Relaxed point defects in CdS (P63mc)

Each is one defect in a periodic cell, named by the atoms that it adds and removes. Nearby atoms may have rearranged, and its site needn't be the most stable one. Unless it was free, the lattice is the bulk crystal's, which may come from another functional.

One interstitial Ni atom (Cd24NiS24, charge +2, atomic moments summing to 1.8 μB), loosely relaxed in r2SCAN+rVV10:
49
Lattice="8.2896 0 -6.7334 -4.1448 7.179 -6.7334 4.1448 7.179 6.7334" pbc="T T T"
Ni 4.153 7.186 -11.387
S 4.131 4.77 -7.509
S 2.061 8.381 -7.515
S 6.223 8.371 -7.518
Cd 2.065 5.986 -6.726
Cd 6.203 5.976 -6.725
Cd 4.145 9.563 -6.729
S 4.072 2.447 -4.25
S 8.303 9.486 -4.251
S 0.095 9.629 -4.253
S 8.301 2.233 -4.239
S 6.218 5.912 -4.204
S 2.009 6.039 -4.206
S -2.206 6.072 -4.239
S 4.23 9.613 -4.209
S 6.372 13.247 -4.233
Cd 0.026 4.763 -3.351
Cd 4.08 4.831 -3.391
Cd 8.308 4.812 -3.351
Cd 6.236 8.306 -3.387
Cd 2.152 8.427 -3.388
Cd 4.123 11.967 -3.352
Cd 6.006 1.321 -3.239
Cd -1.837 8.503 -3.241
Cd 8.302 11.722 -3.233
S 2.058 1.199 -0.879
S 4.13 4.785 -0.868
S 2.073 8.37 -0.867
S 6.207 8.362 -0.864
S 10.349 8.354 -0.876
S 0.008 11.962 -0.879
S -0.031 4.799 -0.845
S 8.276 4.754 -0.844
S 4.168 11.968 -0.847
Cd -0.022 2.405 -0.134
Cd 2.071 5.984 -0.054
Cd 6.195 5.975 -0.058
Cd 10.346 5.951 -0.125
Cd 4.141 9.555 -0.054
Cd 2.092 13.155 -0.131
Cd 4.102 2.41 -0.043
Cd 8.279 9.52 -0.041
Cd 0.033 9.585 -0.042
S 2.089 5.901 2.486
S 6.293 6.038 2.484
S 4.077 9.606 2.487
Cd 4.227 4.838 3.313
Cd 2.083 8.291 3.316
Cd 6.155 8.421 3.313

One interstitial Ni atom (Cd24NiS24, charge +4), loosely relaxed in r2SCAN+rVV10:
49
Lattice="8.2896 0 -6.7334 -4.1448 7.179 -6.7334 4.1448 7.179 6.7334" pbc="T T T"
Ni 4.058 7.046 -11.099
S 4.116 4.764 -7.488
S 2.063 8.384 -7.495
S 6.23 8.397 -7.467
Cd 6.191 5.984 -6.757
Cd 2.048 5.986 -6.73
Cd 4.134 9.586 -6.735
S 8.338 1.985 -4.333
S 4.124 2.401 -4.255
S -2.297 6.16 -4.272
S 0.054 9.591 -4.266
S 6.329 13.202 -4.27
S 6.197 5.95 -4.24
S 2.063 6.038 -4.215
S 8.292 9.503 -4.237
S 4.177 9.636 -4.22
Cd 4.119 4.791 -3.397
Cd 2.122 8.419 -3.382
Cd 6.184 8.352 -3.403
Cd 0.214 4.687 -3.289
Cd 8.32 5.131 -3.293
Cd 4.061 11.964 -3.329
Cd 6.055 1.318 -3.206
Cd -1.85 8.523 -3.158
Cd 8.33 11.713 -3.192
S 2.087 1.208 -0.935
S 4.129 4.785 -0.884
S 8.283 4.774 -0.851
S 2.065 8.379 -0.873
S 6.21 8.365 -0.885
S 10.337 8.355 -0.923
S 0.013 11.963 -0.894
S -0.042 4.776 -0.823
S 4.144 11.981 -0.837
Cd -0.01 2.347 -0.168
Cd 4.1 2.424 -0.052
Cd 2.07 5.993 -0.085
Cd 6.184 5.983 -0.067
Cd 10.377 5.972 -0.135
Cd 4.149 9.56 -0.084
Cd 2.068 13.193 -0.126
Cd 8.285 9.507 -0.042
Cd 0.06 9.61 -0.016
S 2.131 5.939 2.444
S 4.111 9.615 2.449
S 6.254 6.002 2.456
Cd 4.203 4.795 3.321
Cd 2.113 8.329 3.285
Cd 6.175 8.382 3.273

One interstitial Ni atom (Cd24NiS24, charge +1, atomic moments summing to 0.9 μB), relaxed in r2SCAN+rVV10:
49
Lattice="8.2896 0 -6.7334 -4.1448 7.179 -6.7334 4.1448 7.179 6.7334" pbc="T T T"
Ni 4.183 7.216 -11.035
S 4.125 4.766 -7.499
S 2.06 8.385 -7.501
S 6.232 8.367 -7.504
Cd 2.053 5.982 -6.717
Cd 6.213 5.961 -6.729
Cd 4.152 9.577 -6.734
S 8.293 2.286 -4.263
S -2.172 6.043 -4.272
S 6.354 13.233 -4.278
S 4.117 2.432 -4.234
S 6.213 5.944 -4.202
S 2.012 6.013 -4.193
S 8.305 9.533 -4.238
S 0.058 9.603 -4.24
S 4.206 9.616 -4.206
Cd -0.035 4.775 -3.386
Cd 4.096 4.82 -3.389
Cd 8.289 4.768 -3.387
Cd 6.239 8.34 -3.397
Cd 2.131 8.414 -3.395
Cd 4.184 11.997 -3.381
Cd 6.066 1.26 -3.247
Cd -1.904 8.464 -3.25
Cd 8.282 11.804 -3.244
S 2.065 1.204 -0.909
S -0.034 4.773 -0.867
S 4.134 4.786 -0.861
S 8.296 4.764 -0.867
S 2.072 8.366 -0.868
S 6.207 8.365 -0.868
S 10.34 8.359 -0.909
S 0.009 11.949 -0.918
S 4.153 11.982 -0.865
Cd -0.024 2.362 -0.1
Cd 2.051 5.972 -0.065
Cd 6.216 5.97 -0.066
Cd 10.382 5.969 -0.108
Cd 4.141 9.571 -0.067
Cd 2.055 13.172 -0.107
Cd 4.096 2.406 -0.034
Cd 8.283 9.517 -0.028
Cd 0.035 9.59 -0.032
S 2.069 5.918 2.474
S 6.292 6.015 2.473
S 4.105 9.593 2.471
Cd 4.208 4.827 3.283
Cd 2.083 8.311 3.291
Cd 6.182 8.408 3.29

One interstitial Ni atom (Cd24NiS24, charge +3, atomic moments summing to 1 μB), loosely relaxed in r2SCAN+rVV10:
49
Lattice="8.2896 0 -6.7334 -4.1448 7.179 -6.7334 4.1448 7.179 6.7334" pbc="T T T"
Ni 4.15 7.183 -11.382
S 4.132 4.769 -7.511
S 2.065 8.384 -7.514
S 6.228 8.371 -7.515
Cd 2.067 5.989 -6.727
Cd 6.204 5.975 -6.724
Cd 4.149 9.566 -6.724
S 4.066 2.441 -4.252
S 8.296 9.484 -4.252
S 0.089 9.623 -4.254
S 8.296 2.227 -4.243
S 6.22 5.901 -4.206
S 2.016 6.036 -4.209
S -2.212 6.072 -4.24
S 4.226 9.608 -4.207
S 6.37 13.249 -4.236
Cd 0.03 4.77 -3.35
Cd 4.08 4.825 -3.391
Cd 6.229 8.297 -3.391
Cd 2.146 8.424 -3.386
Cd 4.121 11.966 -3.357
Cd 8.313 4.81 -3.345
Cd 6.006 1.321 -3.237
Cd -1.844 8.502 -3.235
Cd 8.299 11.722 -3.234
S 2.058 1.205 -0.886
S 4.133 4.787 -0.871
S 2.076 8.371 -0.866
S 6.206 8.361 -0.869
S 10.348 8.359 -0.882
S 0.011 11.967 -0.879
S 4.169 11.972 -0.85
S -0.03 4.801 -0.847
S 8.281 4.755 -0.843
Cd -0.017 2.407 -0.131
Cd 2.075 5.985 -0.052
Cd 6.203 5.976 -0.052
Cd 10.352 5.959 -0.122
Cd 4.147 9.563 -0.053
Cd 2.097 13.162 -0.128
Cd 4.108 2.412 -0.039
Cd 8.283 9.522 -0.036
Cd 0.039 9.594 -0.039
S 2.089 5.903 2.483
S 6.284 6.034 2.484
S 4.069 9.611 2.483
Cd 4.22 4.829 3.317
Cd 2.079 8.287 3.313
Cd 6.143 8.415 3.308

One interstitial Ni atom (Cd48NiS48), loosely relaxed in r2SCAN+rVV10:
97
Lattice="0 0 13.4667 12.4345 7.179 0 0 14.3581 0" pbc="T T T"
Cd 4.13 16.737 0.058
Ni 1.411 0.837 1.202
S 0.103 2.267 2.471
S 2.086 5.986 2.518
S 10.346 5.975 2.523
S 6.26 6.054 2.511
S 0.042 9.614 2.514
S 4.147 9.618 2.517
S 8.341 9.589 2.512
S 10.402 13.149 2.523
S 6.227 13.172 2.518
S 2.008 13.33 2.47
S 8.367 16.755 2.517
S 4.314 16.847 2.588
Cd 0.036 4.694 3.27
Cd 2.089 8.385 3.333
Cd 6.24 8.448 3.336
Cd 10.415 8.368 3.338
Cd 0.021 12.022 3.341
Cd 8.305 11.977 3.335
Cd 4.073 12.051 3.257
Cd 10.435 15.55 3.34
Cd 8.28 4.783 3.356
Cd 4.2 4.889 3.365
Cd 6.334 15.547 3.379
Cd 2.305 1.347 3.594
S 0.004 4.772 5.828
S 4.134 11.974 5.818
S 4.149 4.796 5.899
S 8.272 4.775 5.891
S 2.075 8.366 5.868
S 6.208 8.378 5.87
S 10.359 8.374 5.879
S 8.286 11.968 5.871
S 6.235 15.545 5.91
S 10.365 15.545 5.873
S 12.433 19.138 5.881
S 2.095 1.21 6.046
Cd 2.063 5.976 6.696
Cd 6.216 5.995 6.723
Cd 10.351 5.975 6.691
Cd 0.004 9.557 6.688
Cd 4.139 9.589 6.675
Cd 8.278 9.574 6.684
Cd 12.393 9.599 6.738
Cd 2.079 13.112 6.732
Cd 6.205 13.141 6.701
Cd 10.373 13.149 6.681
Cd 8.308 16.745 6.728
Cd 4.211 16.786 6.773
S 2.076 5.973 9.237
S 4.137 9.571 9.217
S 8.261 9.581 9.218
S 6.211 13.158 9.242
S 10.357 13.158 9.222
S 12.432 16.718 9.222
S 10.344 20.328 9.224
S 6.212 5.977 9.258
S 12.402 9.578 9.275
S 2.064 13.128 9.271
S 8.288 16.746 9.262
S 4.154 16.752 9.3
Cd 10.313 8.361 10.037
Cd 2.056 15.541 10.02
Cd 12.401 19.107 10.035
Cd 4.141 4.794 10.11
Cd 8.281 4.78 10.093
Cd 2.076 8.368 10.062
Cd 6.203 8.376 10.063
Cd 4.158 11.946 10.078
Cd 8.289 11.965 10.065
Cd 12.43 11.989 10.067
Cd 6.228 15.54 10.105
Cd 10.361 15.543 10.076
S 2.1 1.213 12.595
S 4.15 4.77 12.64
S 8.289 4.787 12.626
S 2.057 8.356 12.599
S 6.186 8.369 12.598
S 10.268 8.356 12.569
S 4.162 11.935 12.62
S 8.268 11.961 12.602
S 12.416 12.007 12.611
S 10.341 15.536 12.609
S 6.21 15.566 12.636
S 12.37 19.073 12.568
Cd 12.313 9.616 13.302
Cd 2.039 13.046 13.31
Cd 6.216 5.98 13.441
Cd 6.217 13.18 13.45
Cd 2.088 5.971 13.451
Cd 10.37 5.988 13.462
Cd 4.122 9.539 13.453
Cd 8.235 9.576 13.45
Cd 10.323 13.162 13.459
Cd 12.416 16.703 13.454
Cd 8.284 16.755 13.45
